Relaxed structures from a DFT study of these cases:
- the etch step (*O)2(*SiH)SiH + F2(g) → (*O)2SiHF + *SiHF (F2 breaking the Si-Si dimer bond; O inserted in two of its back bonds) on Si(100)-(2×1), with one H on each dimer atom
- the etch step F2(g) → F (on a further Si) + F (on a further Si), with the surface's Si-Si parted (the first reaction of F2 near the Si-Si dimer bond of (*O)2(*SiH)SiH; O inserted in two of its back bonds) on Si(100)-(2×1), with one H on each dimer atom

They can include metastable forms and reference structures, such as a clean host or a free molecule. Learned potentials proposed many of the starting structures, and made any amorphous part.

A slab (H24O2Si56), relaxed in r2SCAN+rVV10 with the first 32 atoms held:
82
Lattice="10.8715 0 0 0 10.8715 0 0 0 22.5" pbc="T T F"
H 0.806 0.806 6.005
H 6.239 0.804 6
H 1.912 1.912 6.005
H 7.35 1.914 6
H 3.524 3.524 6.005
H 8.957 3.522 6
H 4.63 4.63 6.005
H 10.068 4.632 6
H 0.804 6.239 6
H 6.242 6.242 6.005
H 7.348 7.348 6.005
H 1.914 7.35 6
H 3.522 8.957 6
H 8.959 8.959 6.005
H 4.632 10.068 6
H 10.066 10.066 6.005
Si 0 0 6.928
Si 5.436 0 6.928
Si 2.718 2.718 6.928
Si 8.154 2.718 6.928
Si 0 5.436 6.928
Si 5.436 5.436 6.928
Si 2.718 8.154 6.928
Si 8.154 8.154 6.928
Si 4.077 1.359 8.287
Si 9.513 1.359 8.287
Si 1.359 4.077 8.287
Si 6.795 4.077 8.287
Si 4.077 6.795 8.287
Si 9.513 6.795 8.287
Si 1.359 9.513 8.287
Si 6.795 9.513 8.287
Si 8.126 0.027 9.639
Si 5.446 2.708 9.642
Si 10.852 2.739 9.645
Si 8.166 5.417 9.647
Si 2.698 5.456 9.644
Si 0.045 8.109 9.634
Si 5.414 8.173 9.646
Si 2.736 10.859 9.648
Si 1.368 1.377 10.941
Si 4.069 4.084 10.937
Si 6.777 6.786 10.942
Si 9.528 9.498 10.869
Si 6.779 1.375 11.068
Si 9.507 4.075 11.073
Si 1.376 6.778 11.098
Si 4.079 9.517 11.074
Si 8.181 8.155 12.198
Si 10.87 10.845 12.198
Si 2.725 2.746 12.284
Si 5.407 5.428 12.285
Si 5.425 0.019 12.47
Si 8.134 2.729 12.47
Si 10.868 5.417 12.486
Si 2.736 8.157 12.486
Si 9.514 1.204 13.646
Si 6.95 9.512 13.646
Si 9.45 6.873 13.7
Si 1.28 9.576 13.701
Si 3.995 1.431 13.755
Si 1.247 3.843 13.761
Si 6.723 4.159 13.755
Si 4.311 6.907 13.762
Si 2.179 0.478 14.939
Si 0.36 2.043 14.9
Si 7.676 5.975 14.938
Si 6.112 7.794 14.9
Si 10.373 8.652 14.93
Si 8.675 10.351 14.926
Si 5.072 3.082 15.046
O 1.962 4.421 15.132
O 3.737 6.192 15.135
Si 3.446 4.708 15.722
H 2.538 0.092 16.335
H 5.665 2.489 16.284
H 10.859 2.502 16.27
H 8.062 5.615 16.335
H 5.654 8.167 16.27
H 10.753 8.272 16.322
H 8.267 10.758 16.302
H 3.361 4.79 17.198

A slab (H24O2Si56), relaxed in r2SCAN+rVV10 with the first 32 atoms held:
82
Lattice="10.8715 0 0 0 10.8715 0 0 0 25" pbc="T T F"
H 0.806 0.806 6.005
H 6.239 0.804 6
H 1.912 1.912 6.005
H 7.35 1.914 6
H 3.524 3.524 6.005
H 8.957 3.522 6
H 4.63 4.63 6.005
H 10.068 4.632 6
H 0.804 6.239 6
H 6.242 6.242 6.005
H 7.348 7.348 6.005
H 1.914 7.35 6
H 3.522 8.957 6
H 8.959 8.959 6.005
H 4.632 10.068 6
H 10.066 10.066 6.005
Si 0 0 6.928
Si 5.436 0 6.928
Si 2.718 2.718 6.928
Si 8.154 2.718 6.928
Si 0 5.436 6.928
Si 5.436 5.436 6.928
Si 2.718 8.154 6.928
Si 8.154 8.154 6.928
Si 4.077 1.359 8.287
Si 9.513 1.359 8.287
Si 1.359 4.077 8.287
Si 6.795 4.077 8.287
Si 4.077 6.795 8.287
Si 9.513 6.795 8.287
Si 1.359 9.513 8.287
Si 6.795 9.513 8.287
Si 8.126 0.027 9.639
Si 5.446 2.708 9.642
Si 10.852 2.739 9.646
Si 8.166 5.417 9.648
Si 2.698 5.456 9.644
Si 0.045 8.109 9.634
Si 5.414 8.173 9.646
Si 2.736 10.86 9.648
Si 1.367 1.377 10.942
Si 4.069 4.084 10.937
Si 6.777 6.786 10.942
Si 9.528 9.498 10.869
Si 6.779 1.375 11.068
Si 9.508 4.075 11.074
Si 1.376 6.778 11.098
Si 4.079 9.518 11.073
Si 8.181 8.155 12.198
Si 10.87 10.845 12.198
Si 2.725 2.747 12.285
Si 5.407 5.428 12.284
Si 5.425 0.02 12.47
Si 8.134 2.729 12.47
Si 10.868 5.417 12.486
Si 2.736 8.157 12.486
Si 9.513 1.204 13.646
Si 6.95 9.512 13.646
Si 9.45 6.873 13.701
Si 1.28 9.576 13.701
Si 3.995 1.431 13.755
Si 1.247 3.843 13.762
Si 6.723 4.159 13.754
Si 4.31 6.907 13.761
Si 2.179 0.478 14.939
Si 0.359 2.042 14.9
Si 7.676 5.975 14.938
Si 6.111 7.794 14.9
Si 10.373 8.653 14.93
Si 8.675 10.35 14.926
Si 5.072 3.082 15.046
O 1.962 4.418 15.135
O 3.733 6.192 15.133
Si 3.446 4.708 15.722
H 2.538 0.093 16.335
H 5.665 2.49 16.284
H 10.858 2.501 16.27
H 8.061 5.615 16.335
H 5.653 8.166 16.271
H 10.753 8.272 16.322
H 8.267 10.758 16.302
H 3.363 4.792 17.198

A slab (H24O2Si56), relaxed in r2SCAN+rVV10 with the first 32 atoms held:
82
Lattice="10.8715 0 0 0 10.8715 0 0 0 27.5" pbc="T T F"
H 0.806 0.806 6.005
H 6.239 0.804 6
H 1.912 1.912 6.005
H 7.35 1.914 6
H 3.524 3.524 6.005
H 8.957 3.522 6
H 4.63 4.63 6.005
H 10.068 4.632 6
H 0.804 6.239 6
H 6.242 6.242 6.005
H 7.348 7.348 6.005
H 1.914 7.35 6
H 3.522 8.957 6
H 8.959 8.959 6.005
H 4.632 10.068 6
H 10.066 10.066 6.005
Si 0 0 6.928
Si 5.436 0 6.928
Si 2.718 2.718 6.928
Si 8.154 2.718 6.928
Si 0 5.436 6.928
Si 5.436 5.436 6.928
Si 2.718 8.154 6.928
Si 8.154 8.154 6.928
Si 4.077 1.359 8.287
Si 9.513 1.359 8.287
Si 1.359 4.077 8.287
Si 6.795 4.077 8.287
Si 4.077 6.795 8.287
Si 9.513 6.795 8.287
Si 1.359 9.513 8.287
Si 6.795 9.513 8.287
Si 8.126 0.027 9.639
Si 5.446 2.708 9.642
Si 10.852 2.739 9.646
Si 8.166 5.417 9.648
Si 2.698 5.456 9.644
Si 0.045 8.109 9.634
Si 5.414 8.173 9.646
Si 2.736 10.86 9.648
Si 1.367 1.377 10.942
Si 4.069 4.084 10.937
Si 6.777 6.786 10.942
Si 9.528 9.498 10.869
Si 6.779 1.375 11.068
Si 9.508 4.075 11.074
Si 1.376 6.778 11.098
Si 4.079 9.518 11.073
Si 8.181 8.155 12.198
Si 10.87 10.845 12.198
Si 2.725 2.747 12.285
Si 5.407 5.428 12.284
Si 5.425 0.02 12.47
Si 8.134 2.729 12.47
Si 10.868 5.417 12.486
Si 2.736 8.157 12.486
Si 9.513 1.204 13.646
Si 6.95 9.512 13.646
Si 9.45 6.873 13.7
Si 1.28 9.576 13.701
Si 3.995 1.431 13.755
Si 1.247 3.843 13.762
Si 6.723 4.159 13.754
Si 4.31 6.907 13.761
Si 2.179 0.478 14.939
Si 0.359 2.042 14.9
Si 7.676 5.975 14.938
Si 6.111 7.794 14.9
Si 10.373 8.653 14.93
Si 8.675 10.35 14.926
Si 5.072 3.082 15.046
O 1.962 4.418 15.135
O 3.733 6.192 15.133
Si 3.446 4.708 15.722
H 2.538 0.093 16.335
H 5.665 2.49 16.284
H 10.858 2.501 16.27
H 8.061 5.615 16.335
H 5.653 8.166 16.271
H 10.753 8.272 16.322
H 8.267 10.758 16.302
H 3.363 4.792 17.198

A slab (F2H24O2Si56), relaxed in r2SCAN+rVV10 with the first 32 atoms held:
84
Lattice="10.8715 0 0 0 10.8715 0 0 0 25" pbc="T T F"
H 0.806 0.806 6.005
H 6.239 0.804 6
H 1.912 1.912 6.005
H 7.35 1.914 6
H 3.524 3.524 6.005
H 8.957 3.522 6
H 4.63 4.63 6.005
H 10.068 4.632 6
H 0.804 6.239 6
H 6.242 6.242 6.005
H 7.348 7.348 6.005
H 1.914 7.35 6
H 3.522 8.957 6
H 8.959 8.959 6.005
H 4.632 10.068 6
H 10.066 10.066 6.005
Si 0 0 6.928
Si 5.436 0 6.928
Si 2.718 2.718 6.928
Si 8.154 2.718 6.928
Si 0 5.436 6.928
Si 5.436 5.436 6.928
Si 2.718 8.154 6.928
Si 8.154 8.154 6.928
Si 4.077 1.359 8.287
Si 9.513 1.359 8.287
Si 1.359 4.077 8.287
Si 6.795 4.077 8.287
Si 4.077 6.795 8.287
Si 9.513 6.795 8.287
Si 1.359 9.513 8.287
Si 6.795 9.513 8.287
Si 8.13 0.025 9.64
Si 0 2.727 9.645
Si 5.448 2.697 9.648
Si 8.159 5.42 9.618
Si 2.699 5.454 9.643
Si 0.037 8.117 9.638
Si 5.411 8.17 9.64
Si 2.73 0.007 9.676
Si 4.07 4.082 10.938
Si 6.804 6.798 10.918
Si 9.535 9.516 10.888
Si 1.399 1.433 11.014
Si 9.474 4.05 11.006
Si 6.78 1.357 11.076
Si 1.362 6.769 11.087
Si 4.068 9.491 11.075
Si 5.466 5.404 12.232
Si 8.164 8.178 12.207
Si 0.025 10.855 12.219
Si 2.733 2.864 12.408
Si 10.78 5.409 12.394
Si 8.168 2.708 12.453
Si 2.737 8.113 12.5
Si 5.41 10.866 12.459
Si 9.553 1.214 13.68
Si 6.771 4.144 13.727
Si 4.322 6.785 13.715
Si 9.433 6.872 13.675
Si 6.909 9.491 13.685
Si 1.295 9.558 13.715
Si 4.009 1.417 13.755
Si 1.122 3.984 13.816
Si 0.419 2.068 14.946
O 3.764 5.761 14.902
Si 7.686 5.959 14.938
Si 6.063 7.732 14.921
Si 10.363 8.64 14.911
Si 8.672 10.342 14.936
Si 2.205 0.464 14.951
Si 5.464 2.715 15.061
O 1.35 4.991 15.122
F 6.503 1.697 15.773
Si 2.523 5.733 15.927
H 4.762 3.422 16.16
H 2.566 0.083 16.348
H 0.025 2.458 16.331
H 8.093 5.591 16.325
H 5.591 8.077 16.295
H 10.714 8.251 16.308
H 8.324 10.698 16.338
H 2.111 7.067 16.377
F 2.928 4.895 17.204

A slab (F2H24O2Si56), relaxed in r2SCAN+rVV10 with the first 32 atoms held:
84
Lattice="10.8715 0 0 0 10.8715 0 0 0 25" pbc="T T F"
H 0.806 0.806 6.005
H 6.239 0.804 6
H 1.912 1.912 6.005
H 7.35 1.914 6
H 3.524 3.524 6.005
H 8.957 3.522 6
H 4.63 4.63 6.005
H 10.068 4.632 6
H 0.804 6.239 6
H 6.242 6.242 6.005
H 7.348 7.348 6.005
H 1.914 7.35 6
H 3.522 8.957 6
H 8.959 8.959 6.005
H 4.632 10.068 6
H 10.066 10.066 6.005
Si 0 0 6.928
Si 5.436 0 6.928
Si 2.718 2.718 6.928
Si 8.154 2.718 6.928
Si 0 5.436 6.928
Si 5.436 5.436 6.928
Si 2.718 8.154 6.928
Si 8.154 8.154 6.928
Si 4.077 1.359 8.287
Si 9.513 1.359 8.287
Si 1.359 4.077 8.287
Si 6.795 4.077 8.287
Si 4.077 6.795 8.287
Si 9.513 6.795 8.287
Si 1.359 9.513 8.287
Si 6.795 9.513 8.287
Si 8.131 0.024 9.638
Si 5.446 2.699 9.648
Si 10.87 2.729 9.647
Si 8.161 5.42 9.619
Si 2.699 5.453 9.644
Si 0.039 8.115 9.638
Si 5.412 8.168 9.64
Si 2.728 0.01 9.673
Si 4.069 4.081 10.942
Si 6.802 6.794 10.92
Si 9.536 9.513 10.886
Si 1.399 1.435 11.015
Si 9.48 4.057 11.013
Si 6.782 1.357 11.072
Si 1.362 6.767 11.09
Si 4.064 9.492 11.066
Si 5.465 5.402 12.238
Si 8.166 8.172 12.205
Si 0.025 10.854 12.214
Si 2.735 2.86 12.414
Si 10.79 5.409 12.412
Si 5.409 10.862 12.447
Si 8.165 2.713 12.451
Si 2.735 8.12 12.495
Si 9.553 1.218 13.669
Si 4.012 1.406 13.75
Si 6.765 4.14 13.736
Si 4.32 6.795 13.709
Si 9.429 6.871 13.684
Si 6.903 9.486 13.673
Si 1.291 9.559 13.715
Si 1.132 3.976 13.836
Si 0.417 2.057 14.948
O 3.738 5.79 14.893
Si 7.68 5.958 14.947
Si 6.061 7.734 14.92
Si 10.353 8.648 14.917
Si 8.661 10.35 14.916
Si 2.207 0.457 14.955
Si 5.51 2.649 15.058
O 1.363 4.943 15.168
H 6.482 1.719 15.705
Si 2.487 5.82 15.907
H 2.022 7.188 16.169
H 2.568 0.07 16.35
H 0.016 2.437 16.334
F 4.727 3.384 16.252
H 8.088 5.596 16.335
H 5.589 8.088 16.292
H 10.689 8.277 16.321
H 8.285 10.736 16.307
F 2.862 5.18 17.295
